Relaxed crystal structures

CsPt2Ge2 (Fmmm), relaxed in r2SCAN:
{"group": "Fmmm", "cell": {"a": 5.614, "b": 6.405, "c": 14.66}, "sites": [["Cs", "4a", 0, 0, 0], ["Pt", "8f", 0.25, 0.25, 0.25], ["Ge", "8i", 0, 0, 0.338]]}

Cs2PtGe3 (P-62m), relaxed in r2SCAN:
{"group": "P-62m", "cell": {"a": 7.476, "c": 4.158}, "sites": [["Pt", "1a", 0, 0, 0], ["Cs", "2c", "1/3", "2/3", 0], ["Ge", "3g", 0.2022, 0, 0.5]]}

Cs2PtGe3 (P63/mcm), no spin, relaxed in r2SCAN:
{"group": "P6_3/mcm", "cell": {"a": 7.463, "c": 8.297}, "sites": [["Pt", "2b", 0, 0, 0], ["Cs", "4d", "1/3", "2/3", 0], ["Ge", "6g", 0.2021, 0, 0.25]]}

CsPtGe (Cmce), relaxed in r2SCAN:
{"group": "Cmce", "cell": {"a": 12.149, "b": 8.048, "c": 8.072}, "sites": [["Cs", "8d", 0.3037, 0, 0], ["Pt", "8f", 0, 0.1243, 0.124], ["Ge", "8f", 0, 0.8287, 0.1706]]}

Cs10Pt3Ge4 (I-42m), relaxed in r2SCAN:
{"group": "I-42m", "cell": {"a": 9.004, "c": 17.467}, "sites": [["Cs", "4c", 0, 0.5, 0], ["Cs", "8i", 0.1732, 0.1732, 0.161], ["Cs", "8i", 0.242, 0.242, 0.3661], ["Pt", "2a", 0, 0, 0], ["Pt", "4d", 0, 0.5, 0.25], ["Ge", "8i", 0.0997, 0.0997, 0.5512]]}

Ti8Pt9Ge8 (F-43m), no spin, relaxed in r2SCAN:
{"group": "F-43m", "cell": {"a": 12.006}, "sites": [["Pt", "4a", 0, 0, 0], ["Pt", "24f", 0.2538, 0, 0], ["Pt", "4c", 0.25, 0.25, 0.25], ["Pt", "4d", 0.75, 0.75, 0.75], ["Ti", "16e", 0.1286, 0.1286, 0.1286], ["Ti", "16e", 0.6254, 0.6254, 0.6254], ["Ge", "16e", 0.3754, 0.3754, 0.3754], ["Ge", "16e", 0.8729, 0.8729, 0.8729]]}

V4Pt5Ge5 (I-4), relaxed in r2SCAN:
{"group": "I-4", "cell": {"a": 9.208, "c": 5.849}, "sites": [["V", "8g", 0.1999, 0.4005, -0.0019], ["Ge", "2b", 0, 0, 0.5], ["Ge", "8g", 0.215, 0.4106, 0.4924], ["Pt", "2c", 0, 0.5, 0.25], ["Pt", "8g", 0.2122, 0.8935, 0.2694]]}

Ta4Pt5Ge5 (I-4), relaxed in r2SCAN:
{"group": "I-4", "cell": {"a": 9.455, "c": 6.037}, "sites": [["Ta", "8g", 0.2002, 0.4006, 0.9999], ["Ge", "2b", 0, 0, 0.5], ["Ge", "8g", 0.216, 0.4087, 0.496], ["Pt", "2c", 0, 0.5, 0.25], ["Pt", "8g", 0.2111, 0.8943, 0.265]]}

Ta4Pt5Ge5 (Cc), relaxed in r2SCAN:
{"group": "Cc", "cell": {"a": 7.336, "b": 21.238, "c": 8.501, "beta": 125.43}, "sites": [["Ta", "4a", 0, 0.0993, 0.5], ["Ta", "4a", -0.0003, 0.3007, 0.0013], ["Ta", "4a", -0.0007, 0.3, 0.4988], ["Ta", "4a", -0.0011, 0.5004, -0.0007], ["Ge", "4a", 0.4666, 0.0996, 0.2336], ["Ge", "4a", 0.5285, 0.1011, 0.7642], ["Ge", "4a", 0.5047, 0.3068, 0.2642], ["Ge", "4a", 0.5007, 0.3044, 0.74], ["Ge", "4a", 0.4994, 0.5004, 0.249], ["Pt", "4a", 0.2615, -0.0057, 0.1304], ["Pt", "4a", 0.2656, 0.2062, 0.1327], ["Pt", "4a", 0.2486, 0.2005, 0.6248], ["Pt", "4a", 0.2381, 0.4002, 0.105], ["Pt", "4a", 0.2375, 0.3992, 0.6329]]}

Ta4Pt5Ge5 (P212121), relaxed in r2SCAN:
{"group": "P2_12_12_1", "cell": {"a": 6.359, "b": 19.515, "c": 7.529}, "sites": [["Ta", "4a", 0.0308, 0.2507, 0.4251], ["Ta", "4a", 0.0308, 0.449, 0.4236], ["Ta", "4a", 0.0266, 0.6503, 0.43], ["Ta", "4a", 0.0322, 0.8526, 0.4271], ["Pt", "4a", 0.1519, 0.0506, 0.8274], ["Pt", "4a", 0.1542, 0.2483, 0.8062], ["Pt", "4a", 0.147, 0.4483, 0.8052], ["Pt", "4a", 0.1551, 0.6528, 0.8089], ["Pt", "4a", 0.1346, 0.8483, 0.816], ["Ge", "4a", 0.7417, 0.0457, 0.8795], ["Ge", "4a", 0.755, 0.2509, 0.8802], ["Ge", "4a", 0.738, 0.4509, 0.8482], ["Ge", "4a", 0.7667, 0.6458, 0.8815], ["Ge", "4a", 0.7256, 0.8543, 0.8768]]}
